Relaxed crystal structures

NbPd2 (Immm), relaxed in r2SCAN+rVV10:
{"group": "Immm", "cell": {"a": 2.815, "b": 8.379, "c": 3.921}, "sites": [["Nb", "2a", 0, 0, 0], ["Pd", "4g", 0, 0.3334, 0]]}

Nb4Mo3Pd (Im-3m), relaxed in r2SCAN+rVV10:
{"group": "Im-3m", "cell": {"a": 6.411}, "sites": [["Pd", "2a", 0, 0, 0], ["Mo", "6b", 0, 0.5, 0.5], ["Nb", "8c", 0.25, 0.25, 0.25]]}

Nb4Tc3Pd (Im-3m), relaxed in r2SCAN+rVV10:
{"group": "Im-3m", "cell": {"a": 6.355}, "sites": [["Pd", "2a", 0, 0, 0], ["Tc", "6b", 0, 0.5, 0.5], ["Nb", "8c", 0.25, 0.25, 0.25]]}

Nb3Mo4Pd (Im-3m), relaxed in rev-vdW-DF2:
{"group": "Im-3m", "cell": {"a": 6.381}, "sites": [["Pd", "2a", 0, 0, 0], ["Nb", "6b", 0, 0.5, 0.5], ["Mo", "8c", 0.25, 0.25, 0.25]]}

Nb5Mo4Pd (P4/mmm), relaxed in rev-vdW-DF2:
{"group": "P4/mmm", "cell": {"a": 3.234, "c": 15.904}, "sites": [["Pd", "1a", 0, 0, 0], ["Nb", "2h", 0.5, 0.5, 0.1039], ["Mo", "2g", 0, 0, 0.1974], ["Nb", "2h", 0.5, 0.5, 0.2994], ["Mo", "2g", 0, 0, 0.4], ["Nb", "1d", 0.5, 0.5, 0.5]]}

Nb6MoPd (R-3m), relaxed in r2SCAN+rVV10:
{"group": "R-3m", "cell": {"a": 9.114, "c": 5.683}, "sites": [["Pd", "3a", 0, 0, 0], ["Mo", "3b", 0, 0, 0.5], ["Nb", "9d", 0.5, 0, 0.5], ["Nb", "9e", 0.5, 0, 0]]}

Nb3V4Pd (Im-3m), relaxed in LDA:
{"group": "Im-3m", "cell": {"a": 6.128}, "sites": [["Pd", "2a", 0, 0, 0], ["Nb", "6b", 0, 0.5, 0.5], ["V", "8c", 0.25, 0.25, 0.25]]}

Nb3V4Pd (Im-3m), relaxed in r2SCAN+rVV10:
{"group": "Im-3m", "cell": {"a": 6.24}, "sites": [["Pd", "2a", 0, 0, 0], ["Nb", "6b", 0, 0.5, 0.5], ["V", "8c", 0.25, 0.25, 0.25]]}

Nb9Pd (R-3m), relaxed in rev-vdW-DF2:
{"group": "R-3m", "cell": {"a": 4.659, "c": 27.972}, "sites": [["Pd", "3a", 0, 0, 0], ["Nb", "6c", 0, 0, 0.0989], ["Nb", "6c", 0, 0, 0.2007], ["Nb", "6c", 0, 0, 0.3005], ["Nb", "6c", 0, 0, 0.3994], ["Nb", "3b", 0, 0, 0.5]]}

Nb7Mo2Pd (R-3m), relaxed in rev-vdW-DF2:
{"group": "R-3m", "cell": {"a": 4.594, "c": 27.896}, "sites": [["Pd", "3a", 0, 0, 0], ["Nb", "6c", 0, 0, 0.1013], ["Mo", "6c", 0, 0, 0.2005], ["Nb", "6c", 0, 0, 0.2982], ["Nb", "6c", 0, 0, 0.3994], ["Nb", "3b", 0, 0, 0.5]]}

Nb9Pd (R-3m), relaxed in r2SCAN+rVV10:
{"group": "R-3m", "cell": {"a": 4.656, "c": 27.974}, "sites": [["Pd", "3a", 0, 0, 0], ["Nb", "6c", 0, 0, 0.0987], ["Nb", "6c", 0, 0, 0.2006], ["Nb", "6c", 0, 0, 0.3007], ["Nb", "6c", 0, 0, 0.3992], ["Nb", "3b", 0, 0, 0.5]]}
